Relaxed structures: Fm-3m Pt(100) on Pnma GeS(100)

10 cells of Pt(100) on 5 of GeS(100), with [011] along [011]; the film is strained by +2.3% and +0.2% in the plane and −2.1% along its normal. The learned potential PET-MAD placed the film on the substrate, for up to three pairs of terminations. DFT then relaxed up to 6 Å on each side of the interface, with the rest of the substrate held and the rest of the film rigid, and the same atoms of each slab alone.

The interface (Ge50Pt60S50), relaxed in r2SCAN+rVV10:
160
Lattice="3.6021 4.4093 0 -10.8062 8.8186 0 0 0 50.4" pbc="T T F"
Ge -0.901 2.646 7.349
Ge -8.105 7.055 7.349
Ge -4.503 7.055 7.349
Ge -0.901 7.055 7.349
Ge -8.105 11.464 7.349
S -2.699 4.247 7.66
S 0.903 4.247 7.66
S -9.903 8.656 7.66
S -6.301 8.656 7.66
S -2.699 8.656 7.66
S -0.897 2.056 9.691
S -4.499 6.465 9.691
S -0.897 6.465 9.691
S -8.101 10.875 9.691
S -4.499 10.875 9.691
Ge -2.698 4.867 9.992
Ge 0.904 4.867 9.992
Ge -9.902 9.276 9.992
Ge -6.3 9.276 9.992
Ge -2.698 9.276 9.992
Ge -4.503 3.83 12.714
Ge -0.9 3.83 12.714
Ge 2.702 3.83 12.714
Ge -8.105 8.239 12.714
Ge -4.503 8.239 12.714
S -2.702 2.235 13.01
S 0.901 2.235 13.01
S -6.304 6.644 13.01
S -2.702 6.644 13.01
S -6.304 11.054 13.01
S -4.503 4.44 15.079
S -0.9 4.44 15.079
S 2.702 4.44 15.079
S -8.105 8.849 15.079
S -4.503 8.849 15.079
Ge 0.9 1.626 15.375
Ge -6.304 6.035 15.375
Ge -2.702 6.035 15.375
Ge 0.9 6.035 15.375
Ge -6.304 10.444 15.375
Ge -0.9 2.784 17.974
Ge -8.105 7.193 17.974
Ge -4.503 7.193 17.974
Ge -0.901 7.193 17.974
Ge -8.105 11.602 17.974
S -2.702 4.379 18.269
S 0.901 4.379 18.269
S -9.906 8.788 18.269
S -6.304 8.788 18.269
S -2.702 8.788 18.269
S -0.9 2.174 20.339
S -4.503 6.584 20.339
S -0.9 6.584 20.339
S -8.105 10.993 20.339
S -4.503 10.993 20.339
Ge -2.702 4.988 20.634
Ge 0.9 4.988 20.634
Ge -9.906 9.398 20.634
Ge -6.304 9.398 20.634
Ge -2.702 9.398 20.634
Ge -4.503 3.83 23.233
Ge -0.9 3.83 23.233
Ge 2.702 3.83 23.233
Ge -8.105 8.239 23.233
Ge -4.503 8.239 23.233
S -2.702 2.235 23.528
S 0.901 2.235 23.528
S -6.304 6.644 23.528
S -2.702 6.644 23.528
S -6.304 11.054 23.528
S -4.503 4.44 25.598
S -0.9 4.44 25.598
S 2.702 4.44 25.598
S -8.105 8.849 25.598
S -4.503 8.849 25.598
Ge 0.9 1.626 25.893
Ge -6.304 6.035 25.893
Ge -2.702 6.035 25.893
Ge 0.9 6.035 25.893
Ge -6.304 10.444 25.893
Ge -1.006 3.052 27.999
Ge -0.965 7.229 28.145
Ge -4.436 7.335 28.437
S -2.662 8.77 28.578
S -2.738 4.283 28.653
Ge -7.976 11.97 28.906
Ge -7.805 7.814 29.032
S 0.955 4.499 29.08
S -9.781 9.286 29.26
S -6 9.355 29.283
S -4.477 6.319 30.55
S -1.093 6.628 30.501
S -1.335 2.578 31.411
Ge 0.631 5.391 31.371
S -7.736 7.283 31.404
S -8.112 11.589 31.424
Ge -9.561 9.845 31.482
Ge -5.464 9.807 31.484
Ge -2.765 5.691 31.924
Ge -2.577 9.07 31.928
Pt 1.579 3.897 33.136
Pt -0.209 1.644 33.219
Pt -2.352 3.566 33.241
Pt -8.784 8.441 33.198
Pt -6.946 10.628 33.213
Pt -0.501 5.644 33.526
Pt -6.568 6.715 33.48
Pt -4.766 8.831 33.502
Pt -4.479 5.086 33.69
Pt -2.614 7.289 33.718
Pt -8.975 10.575 35.21
Pt -7.182 12.789 35.223
Pt -0.238 3.511 35.343
Pt 1.569 5.751 35.313
Pt -6.872 8.846 35.369
Pt -5.081 11.049 35.355
Pt -2.404 5.21 35.516
Pt -0.569 7.477 35.531
Pt -4.698 7.083 35.553
Pt -2.886 9.296 35.556
Pt -0.096 1.528 37.29
Pt 1.708 3.735 37.282
Pt -8.822 8.623 37.298
Pt -7.015 10.828 37.297
Pt -2.221 3.258 37.37
Pt -4.448 5.065 37.392
Pt -0.43 5.478 37.361
Pt -6.685 6.885 37.366
Pt -2.646 7.261 37.364
Pt -4.867 9.077 37.372
Pt -0.311 3.527 39.252
Pt -2.473 5.29 39.252
Pt 1.49 5.731 39.252
Pt -4.634 7.054 39.252
Pt -0.671 7.495 39.252
Pt -6.795 8.818 39.252
Pt -2.833 9.259 39.252
Pt -8.956 10.582 39.252
Pt -4.994 11.023 39.252
Pt -7.155 12.786 39.252
Pt -0.129 1.543 41.171
Pt -2.29 3.306 41.171
Pt 1.672 3.747 41.171
Pt -4.452 5.07 41.171
Pt -0.489 5.511 41.171
Pt -6.613 6.834 41.171
Pt -2.651 7.275 41.171
Pt -8.774 8.597 41.171
Pt -4.812 9.038 41.171
Pt -6.973 10.802 41.171
Pt -0.309 3.528 43.044
Pt -2.47 5.292 43.044
Pt 1.492 5.733 43.044
Pt -4.631 7.055 43.044
Pt -0.669 7.496 43.044
Pt -6.792 8.819 43.044
Pt -2.83 9.26 43.044
Pt -8.954 10.583 43.044
Pt -4.991 11.024 43.044
Pt -7.152 12.787 43.044

The strained slab of Fm-3m Pt(100) alone (Pt60), relaxed in r2SCAN+rVV10:
60
Lattice="3.6021 4.4093 0 -10.8062 8.8186 0 0 0 23.04" pbc="T T F"
Pt -0.103 1.551 6.786
Pt -2.264 3.315 6.787
Pt 1.698 3.756 6.786
Pt -4.426 5.079 6.787
Pt -0.463 5.52 6.787
Pt -6.587 6.843 6.787
Pt -2.625 7.283 6.787
Pt -8.748 8.606 6.786
Pt -4.786 9.047 6.787
Pt -6.947 10.811 6.787
Pt -0.284 3.535 8.657
Pt -2.445 5.299 8.658
Pt 1.518 5.74 8.657
Pt -4.606 7.063 8.658
Pt -0.644 7.504 8.657
Pt -6.767 8.826 8.658
Pt -2.805 9.267 8.658
Pt -8.928 10.59 8.657
Pt -4.966 11.031 8.657
Pt -7.127 12.795 8.657
Pt -0.104 1.551 10.563
Pt -2.266 3.314 10.563
Pt 1.697 3.755 10.563
Pt -4.427 5.078 10.563
Pt -0.464 5.519 10.563
Pt -6.588 6.842 10.563
Pt -2.626 7.283 10.563
Pt -8.749 8.606 10.563
Pt -4.787 9.047 10.563
Pt -6.948 10.81 10.563
Pt -0.285 3.535 12.478
Pt -2.446 5.298 12.478
Pt 1.516 5.739 12.478
Pt -4.607 7.062 12.478
Pt -0.645 7.503 12.478
Pt -6.769 8.826 12.478
Pt -2.806 9.267 12.478
Pt -8.93 10.59 12.478
Pt -4.968 11.031 12.478
Pt -7.129 12.794 12.478
Pt -0.103 1.551 14.397
Pt -2.264 3.314 14.397
Pt 1.698 3.755 14.397
Pt -4.425 5.078 14.397
Pt -0.463 5.519 14.397
Pt -6.587 6.842 14.397
Pt -2.624 7.283 14.397
Pt -8.748 8.605 14.397
Pt -4.785 9.046 14.397
Pt -6.947 10.81 14.397
Pt -0.282 3.536 16.269
Pt -2.443 5.3 16.269
Pt 1.519 5.741 16.269
Pt -4.605 7.063 16.269
Pt -0.642 7.504 16.269
Pt -6.766 8.827 16.269
Pt -2.804 9.268 16.269
Pt -8.927 10.591 16.269
Pt -4.965 11.032 16.269
Pt -7.126 12.796 16.269
